Relaxed structures: P4mm PbTiO3(210) on I-42m Cu2CdSiTe4(001)

2 cells of PbTiO3(210) on 2 of Cu2CdSiTe4(001), with [001] along [110]; the film is strained by +4.7% and −0.7% in the plane and −0.9% along its normal. The learned potential PET-MAD placed the film on the substrate, for up to three pairs of terminations. DFT then relaxed up to 6 Å on each side of the interface, with the rest of the substrate held and the rest of the film rigid, and the same atoms of each slab alone.

The interface (8 Cd, 16 Cu, 66 O, 22 Pb, 8 Si, 32 Te and 22 Ti atoms), relaxed in r2SCAN+rVV10:
174
Lattice="6.1193 6.1193 0 -6.1193 6.1193 0 0 0 56" pbc="T T F"
Te -1.181 1.543 7.292
Te 1.202 4.6 7.288
Cu -3.065 6.151 7.284
Cu 3.054 6.152 7.284
Te -1.181 7.663 7.292
Te 1.202 10.719 7.288
Cd 3.054 3.055 8.828
Cd 3.054 9.174 8.828
Si -0.002 0.001 8.924
Si -0.002 6.121 8.924
Te -1.428 4.713 10.492
Te 4.691 4.713 10.492
Te -4.696 7.525 10.497
Te 1.423 7.525 10.497
Cu 0 3.06 11.846
Cu -3.06 6.119 11.846
Cu 3.06 6.119 11.846
Cu 0 9.179 11.846
Te -1.655 1.655 13.202
Te -4.465 4.465 13.202
Te 1.655 4.465 13.202
Te -1.655 7.774 13.202
Cd 0 0 14.793
Si -3.06 3.06 14.793
Si 3.06 3.06 14.793
Cd 0 6.119 14.793
Te 1.655 1.655 16.384
Te -1.655 4.465 16.384
Te 4.465 4.465 16.384
Te 1.655 7.774 16.384
Cu 0 3.06 17.74
Cu -3.06 6.119 17.74
Cu 3.06 6.119 17.74
Cu 0 9.179 17.74
Te -1.405 1.405 19.096
Te -4.714 4.714 19.096
Te 1.405 4.714 19.096
Te -1.405 7.524 19.096
Si 0 0 20.687
Cd -3.06 3.06 20.687
Cd 3.06 3.06 20.687
Si 0 6.119 20.687
Te 1.405 1.405 22.278
Te -1.405 4.714 22.278
Te 4.714 4.714 22.278
Te 1.405 7.524 22.278
Cu 0 3.06 23.634
Cu -3.06 6.119 23.634
Cu 3.06 6.119 23.634
Cu 0 9.179 23.634
Te 1.626 10.585 24.945
Te -1.641 1.655 24.98
Te 1.668 4.464 25.012
Te -1.621 7.749 24.978
Si -3.038 3.119 26.545
Cd 0.146 6.236 26.648
Si -3.094 9.079 26.566
Cd -0.112 12.112 26.57
Te -1.836 4.768 28.044
Te 1.552 1.568 28.091
Te 1.989 7.705 28.23
Te -1.708 10.408 28.27
Cu -0.32 3 28.834
Cu 0.758 9.767 28.866
O -4.99 5.075 30.016
O -2.196 7.407 30.404
O -0.615 2.706 30.706
O 2.397 5.82 30.681
Ti -3.588 5.933 30.668
Ti -0.932 8.603 30.66
Pb 4.586 6.182 31.274
Pb 1.603 3.152 31.413
O 0.495 7.811 31.394
O -2.527 4.729 31.481
O -1.364 9.723 32.004
O -4.295 6.758 32.147
Ti -1.504 3.257 32.194
Ti 1.552 6.318 32.15
O 0.32 5.019 32.337
O 3.372 8.091 32.325
Pb 1.217 9.531 33.116
O 0.028 2.387 33.19
O 3.104 5.459 33.154
Pb -1.796 6.471 33.25
Ti -5.183 6.992 33.929
O -3.341 8.845 33.919
Ti -2.114 10.09 33.947
O -0.277 11.843 33.879
O -1.813 4.216 34
O 1.24 7.309 33.982
O -0.585 9.097 34.736
Pb 0.532 4.09 34.835
O -3.643 6.038 34.776
Pb 3.572 7.181 34.806
O 0.643 1.735 35.679
Ti -2.722 4.535 35.674
O 3.703 4.794 35.679
O -0.869 6.306 35.675
Ti 0.338 7.595 35.674
O 2.19 9.365 35.675
O -1.199 3.572 36.535
O 1.861 6.631 36.535
Pb -3.162 7.791 36.534
Pb -0.102 10.85 36.534
Ti -0.274 2.087 37.4
O 1.578 3.858 37.401
Ti 2.786 5.147 37.4
O -3.028 5.406 37.405
O 4.638 6.918 37.401
O 0.031 8.466 37.405
Pb -0.714 5.343 38.26
O -4.871 7.243 38.261
Pb 2.346 8.402 38.26
O -1.811 10.303 38.261
O -0.58 2.959 39.131
Ti -3.946 5.759 39.126
O 2.479 6.018 39.131
O -2.093 7.53 39.127
Ti -0.886 8.819 39.126
O 0.967 10.589 39.127
Pb 1.734 2.895 39.986
O -2.423 4.795 39.987
Pb 4.793 5.955 39.986
O 0.637 7.855 39.987
Ti -1.498 3.311 40.852
O 0.355 5.082 40.853
Ti 1.562 6.371 40.852
O -4.252 6.63 40.857
O 3.414 8.142 40.853
O -1.192 9.69 40.857
O 0.025 2.348 41.713
O 3.084 5.407 41.713
Pb -1.938 6.567 41.711
Pb 1.122 9.626 41.711
O -1.804 4.182 42.583
Ti -5.17 6.983 42.577
O 1.255 7.242 42.583
O -3.317 8.753 42.579
Ti -2.11 10.042 42.577
O -0.257 11.813 42.579
Pb 0.51 4.119 43.437
O -3.647 6.019 43.439
Pb 3.57 7.179 43.437
O -0.587 9.079 43.439
O -0.897 6.326 44.246
O 2.163 9.386 44.246
O 0.676 1.718 44.33
Ti -2.705 4.48 44.291
O 3.736 4.778 44.33
Ti 0.355 7.539 44.291
Pb -3.135 7.799 45.027
Pb -0.076 10.859 45.027
O -1.211 3.549 45.097
O 1.848 6.608 45.097
O -3.053 5.384 45.987
O 0.006 8.444 45.987
Ti -0.336 2.202 46.093
O 1.587 3.846 46.147
Ti 2.724 5.261 46.093
O 4.647 6.906 46.147
O 1.146 1.21 47.129
O 4.205 4.27 47.129
Pb -0.965 5.276 47.492
Ti -3.999 5.713 47.54
Pb 2.095 8.336 47.492
Ti -0.939 8.772 47.54
O -2.398 7.71 47.64
O 0.662 10.769 47.64
O -0.601 3.018 47.715
O 2.458 6.077 47.715
Pb 1.871 3.015 48.287
Pb 4.931 6.075 48.287
O -2.838 5.128 48.726
O 0.221 8.187 48.726

The strained slab of P4mm PbTiO3(210) alone (66 O, 22 Pb and 22 Ti atoms), relaxed in r2SCAN+rVV10:
110
Lattice="6.1193 6.1193 0 -6.1193 6.1193 0 0 0 32" pbc="T T F"
O -4.981 5.349 6.598
O -2.301 7.44 6.899
O 2.569 5.84 7.291
O -0.696 2.598 7.353
Ti -3.61 5.969 7.384
Ti -0.966 8.51 7.396
Pb 4.779 6.288 7.869
Pb 1.44 3.125 7.967
O 0.489 7.733 7.96
O -2.541 4.686 8.118
Ti 1.703 6.295 8.745
O -1.374 9.617 8.705
Ti -1.567 3.213 8.805
O 0.43 5.004 8.931
O -4.266 6.772 8.899
O 3.325 8.033 8.991
O 0.008 2.384 9.839
O 3.118 5.432 9.835
Pb 1.208 9.511 9.85
Pb -1.797 6.423 9.943
Ti -5.183 7.005 10.614
O 1.219 7.305 10.639
O -3.36 8.832 10.638
Ti -2.139 10.075 10.631
O -0.262 11.837 10.555
O -1.817 4.214 10.654
O -0.584 9.102 11.427
Pb 0.533 4.086 11.463
O -3.625 6.038 11.463
Pb 3.568 7.157 11.477
Ti -2.724 4.534 12.348
O -0.872 6.305 12.349
Ti 0.335 7.594 12.348
O 2.188 9.364 12.349
O 0.641 1.733 12.353
O 3.701 4.793 12.353
O -1.202 3.57 13.209
O 1.858 6.63 13.209
Pb -3.164 7.789 13.208
Pb -0.104 10.849 13.208
Ti -0.277 2.086 14.074
O 1.576 3.857 14.075
Ti 2.783 5.146 14.074
O -3.031 5.405 14.079
O 4.636 6.917 14.075
O 0.029 8.465 14.079
Pb -0.716 5.342 14.934
O -4.873 7.242 14.935
Pb 2.343 8.401 14.934
O -1.814 10.302 14.935
O -0.583 2.957 15.805
Ti -3.948 5.758 15.8
O 2.477 6.017 15.805
O -2.096 7.528 15.801
Ti -0.889 8.817 15.8
O 0.964 10.588 15.801
Pb 1.731 2.894 16.66
O -2.425 4.794 16.661
Pb 4.791 5.954 16.66
O 0.634 7.854 16.661
Ti -1.5 3.31 17.526
O 0.352 5.081 17.527
Ti 1.559 6.37 17.526
O -4.255 6.629 17.531
O 3.412 8.14 17.527
O -1.195 9.689 17.531
O 0.022 2.347 18.387
O 3.082 5.406 18.387
Pb -1.94 6.566 18.385
Pb 1.119 9.625 18.385
O -1.807 4.181 19.257
Ti -5.172 6.982 19.251
O 1.253 7.241 19.257
O -3.319 8.752 19.253
Ti -2.112 10.041 19.251
O -0.26 11.812 19.253
Pb 0.507 4.118 20.111
O -3.649 6.018 20.113
Pb 3.567 7.178 20.111
O -0.59 9.078 20.113
O -0.899 6.325 20.92
O 2.16 9.384 20.92
O 0.674 1.717 21.004
Ti -2.707 4.478 20.965
O 3.733 4.777 21.004
Ti 0.352 7.538 20.965
Pb -3.138 7.798 21.701
Pb -0.078 10.858 21.701
O -1.214 3.547 21.771
O 1.846 6.607 21.771
O -3.056 5.383 22.661
O 0.004 8.443 22.661
Ti -0.339 2.201 22.767
O 1.585 3.845 22.82
Ti 2.721 5.26 22.767
O 4.645 6.904 22.82
O 1.143 1.209 23.803
O 4.203 4.269 23.803
Pb -0.967 5.275 24.166
Ti -4.001 5.712 24.214
Pb 2.093 8.335 24.166
Ti -0.942 8.771 24.214
O -2.4 7.708 24.314
O 0.659 10.768 24.314
O -0.604 3.017 24.389
O 2.456 6.076 24.389
Pb 1.869 3.014 24.961
Pb 4.928 6.073 24.961
O -2.841 5.127 25.4
O 0.219 8.186 25.4

The interface (8 Cd, 16 Cu, 66 O, 22 Pb, 8 Si, 32 Te and 22 Ti atoms), relaxed in r2SCAN+rVV10:
174
Lattice="6.1193 6.1193 0 -6.1193 6.1193 0 0 0 56" pbc="T T F"
Te -1.181 1.543 7.198
Te 1.202 4.6 7.194
Cu -3.065 6.151 7.19
Cu 3.054 6.152 7.19
Te -1.181 7.663 7.198
Te 1.202 10.719 7.194
Cd 3.054 3.055 8.735
Cd 3.054 9.174 8.735
Si -0.002 0.001 8.83
Si -0.002 6.121 8.83
Te -1.428 4.713 10.399
Te 4.691 4.713 10.399
Te -4.696 7.525 10.404
Te 1.423 7.525 10.404
Cu 0 3.06 11.752
Cu -3.06 6.119 11.752
Cu 3.06 6.119 11.752
Cu 0 9.179 11.752
Te -1.655 1.655 13.108
Te -4.465 4.465 13.108
Te 1.655 4.465 13.108
Te -1.655 7.774 13.108
Cd 0 0 14.699
Si -3.06 3.06 14.699
Si 3.06 3.06 14.699
Cd 0 6.119 14.699
Te 1.655 1.655 16.29
Te -1.655 4.465 16.29
Te 4.465 4.465 16.29
Te 1.655 7.774 16.29
Cu 0 3.06 17.646
Cu -3.06 6.119 17.646
Cu 3.06 6.119 17.646
Cu 0 9.179 17.646
Te -1.405 1.405 19.002
Te -4.714 4.714 19.002
Te 1.405 4.714 19.002
Te -1.405 7.524 19.002
Si 0 0 20.593
Cd -3.06 3.06 20.593
Cd 3.06 3.06 20.593
Si 0 6.119 20.593
Te 1.405 1.405 22.184
Te -1.405 4.714 22.184
Te 4.714 4.714 22.184
Te 1.405 7.524 22.184
Cu 0 3.06 23.54
Cu -3.06 6.119 23.54
Cu 3.06 6.119 23.54
Cu 0 9.179 23.54
Te -1.634 1.654 24.861
Te -4.464 4.47 24.885
Te 1.642 4.451 24.891
Te -1.667 7.775 24.9
Cd 0.036 0.055 26.476
Si 3.018 3.032 26.504
Si -3.021 3.072 26.454
Cd -0.004 6.128 26.473
Te 4.371 4.578 28.006
Te 1.787 7.698 27.996
Te -1.625 4.419 28.092
Te -4.319 7.596 28.156
Cu 0.418 9.682 28.711
Cu -0.373 2.374 29.03
O 1.216 10.63 30.229
O -1.498 1.716 30.454
Pb 2.832 3.556 30.822
Pb -0.076 6.821 30.754
Pb -2.873 4.394 31.296
O 0.514 3.723 31.442
O -2.513 6.729 31.409
O 4.814 5.296 31.467
Ti 3.423 6.999 31.529
O 1.941 8.02 31.465
Ti 0.061 10.279 31.581
Pb 0.305 1.503 32.049
O -0.769 8.639 31.972
O 2.317 5.446 32.125
O -0.343 6.016 32.988
O 2.703 2.758 33.06
Ti 0.792 4.617 33.056
Ti -2.232 7.497 33.058
O 1.122 10.533 33.06
O 4.18 7.414 33.157
O -0.107 3.142 33.976
O -3.142 6.209 34.044
Pb 1.102 8.118 33.999
Pb 4.063 4.981 34.079
O 0.244 0.373 34.837
O 1.774 4.967 34.791
Ti -4.628 5.265 34.825
O -1.23 8.039 34.786
Ti -1.591 2.231 34.852
O -2.864 3.42 34.876
Pb 1.65 2.6 35.64
Pb -1.406 5.695 35.684
O 3.593 6.791 35.693
O 0.53 9.877 35.685
O -0.691 2.494 36.543
O 3.88 4.007 36.539
O -3.751 5.554 36.543
Ti 2.109 5.859 36.537
O 0.82 7.066 36.539
Ti -0.951 8.919 36.537
O 1.146 4.337 37.398
Pb 5.364 6.299 37.397
O -1.914 7.396 37.398
Pb 2.305 9.359 37.397
O 1.432 1.559 38.264
Ti -0.339 3.412 38.263
O -1.628 4.619 38.264
O 2.98 6.166 38.269
Ti -3.398 6.471 38.263
O -0.079 9.225 38.269
O -1.302 1.889 39.124
Pb 2.917 3.851 39.123
O -4.362 4.948 39.124
Pb -0.143 6.911 39.123
O 0.532 3.718 39.995
O 5.103 5.231 39.99
O -2.527 6.778 39.995
Ti 3.333 7.083 39.989
O 2.044 8.29 39.99
Ti 0.273 10.143 39.989
Pb 0.469 1.404 40.849
Pb -2.591 4.463 40.849
O 2.369 5.56 40.85
O -0.69 8.62 40.85
O 2.656 2.783 41.716
Ti 0.885 4.636 41.715
O -0.404 5.842 41.716
O 4.204 7.389 41.721
Ti -2.174 7.695 41.715
O 1.144 10.449 41.721
O -0.078 3.113 42.576
Pb 4.141 5.075 42.575
O -3.138 6.172 42.576
Pb 1.081 8.135 42.575
O 0.208 0.335 43.442
Ti -1.563 2.188 43.441
O -2.852 3.395 43.442
O 1.756 4.942 43.447
Ti -4.622 5.247 43.441
O -1.303 8.001 43.447
Pb 1.666 2.609 44.329
Pb -1.393 5.669 44.329
O 3.62 6.755 44.338
O 0.561 9.814 44.338
O -0.692 2.469 45.139
O -3.751 5.529 45.139
O 3.915 4.003 45.195
Ti 2.078 5.816 45.163
O 0.856 7.063 45.195
Ti -0.982 8.876 45.163
Pb 5.449 6.369 45.929
Pb 2.39 9.428 45.929
O 1.188 4.303 45.953
O -1.871 7.363 45.953
O 1.495 1.714 46.824
O -1.565 4.774 46.824
Ti -0.321 3.48 47.016
O 2.888 6.136 47.001
Ti -3.381 6.54 47.016
O -0.172 9.196 47.001
O -1.393 1.993 47.712
O -4.453 5.053 47.712
Pb 2.695 3.57 47.819
Pb -0.365 6.629 47.819
Ti 3.413 7.139 48.398
Ti 0.353 10.199 48.398
O 0.548 3.999 48.471
O -2.511 7.058 48.471
O 2.092 8.19 48.816
O -0.968 11.25 48.816

The strained slab of P4mm PbTiO3(210) alone (66 O, 22 Pb and 22 Ti atoms), relaxed in r2SCAN+rVV10:
110
Lattice="6.1193 6.1193 0 -6.1193 6.1193 0 0 0 32" pbc="T T F"
O 1.265 10.587 6.75
O -1.597 1.818 6.964
Pb -0.041 6.824 7.169
Pb 2.889 3.633 7.261
O 0.535 3.761 7.83
O 4.746 5.296 7.755
O -2.509 6.687 7.808
O 1.879 7.958 7.911
Pb -2.963 4.358 7.979
Ti 3.419 7.007 7.982
Ti 0.052 10.31 7.976
Pb 0.235 1.565 8.271
O -0.8 8.649 8.288
O 2.329 5.404 8.574
O 2.73 2.772 9.38
O -0.33 6.04 9.366
Ti -2.233 7.484 9.422
Ti 0.783 4.61 9.463
O 1.082 10.517 9.512
O 4.186 7.369 9.615
O -0.115 3.148 10.374
O -3.153 6.206 10.434
Pb 1.084 8.11 10.444
Pb 4.062 4.988 10.508
O 1.775 4.962 11.209
O -1.238 8.044 11.189
O 0.235 0.38 11.295
Ti -1.58 2.225 11.267
O -2.856 3.414 11.278
Ti -4.644 5.276 11.254
Pb 1.636 2.608 12.054
Pb -1.421 5.707 12.098
O 3.593 6.786 12.124
O 0.531 9.879 12.12
O -0.692 2.494 12.962
O 3.879 4.007 12.958
O -3.751 5.554 12.962
Ti 2.109 5.86 12.957
O 0.82 7.067 12.958
Ti -0.951 8.919 12.957
O 1.145 4.337 13.818
Pb 5.364 6.299 13.817
O -1.914 7.396 13.818
Pb 2.305 9.359 13.817
O 1.432 1.559 14.684
Ti -0.339 3.412 14.683
O -1.628 4.619 14.684
O 2.98 6.166 14.688
Ti -3.398 6.471 14.683
O -0.08 9.226 14.688
O -1.302 1.889 15.544
Pb 2.917 3.852 15.543
O -4.362 4.949 15.544
Pb -0.143 6.911 15.543
O 0.532 3.718 16.414
O 5.103 5.231 16.41
O -2.527 6.778 16.414
Ti 3.333 7.083 16.409
O 2.044 8.29 16.41
Ti 0.273 10.143 16.409
Pb 0.469 1.404 17.268
Pb -2.591 4.464 17.268
O 2.369 5.561 17.27
O -0.69 8.62 17.27
O 2.656 2.783 18.136
Ti 0.885 4.636 18.134
O -0.404 5.843 18.136
O 4.204 7.39 18.14
Ti -2.175 7.695 18.134
O 1.144 10.449 18.14
O -0.079 3.113 18.996
Pb 4.14 5.075 18.994
O -3.138 6.173 18.996
Pb 1.081 8.135 18.994
O 0.208 0.336 19.862
Ti -1.563 2.188 19.86
O -2.852 3.395 19.862
O 1.756 4.942 19.866
Ti -4.622 5.248 19.86
O -1.304 8.002 19.866
Pb 1.666 2.61 20.748
Pb -1.394 5.669 20.748
O 3.62 6.755 20.757
O 0.56 9.814 20.757
O -0.692 2.47 21.558
O 3.915 4.003 21.615
O -3.751 5.529 21.558
Ti 2.078 5.816 21.583
O 0.856 7.063 21.615
Ti -0.982 8.876 21.583
Pb 5.449 6.369 22.349
Pb 2.389 9.429 22.349
O 1.188 4.303 22.373
O -1.872 7.363 22.373
O 1.494 1.715 23.244
O -1.565 4.774 23.244
Ti -0.321 3.481 23.435
O 2.888 6.137 23.421
Ti -3.381 6.54 23.435
O -0.172 9.197 23.421
O -1.394 1.993 24.132
O -4.453 5.053 24.132
Pb 2.695 3.57 24.238
Pb -0.365 6.63 24.238
Ti 3.413 7.14 24.817
Ti 0.353 10.199 24.817
O 0.548 3.999 24.891
O -2.511 7.058 24.891
O 2.092 8.19 25.235
O -0.968 11.25 25.235
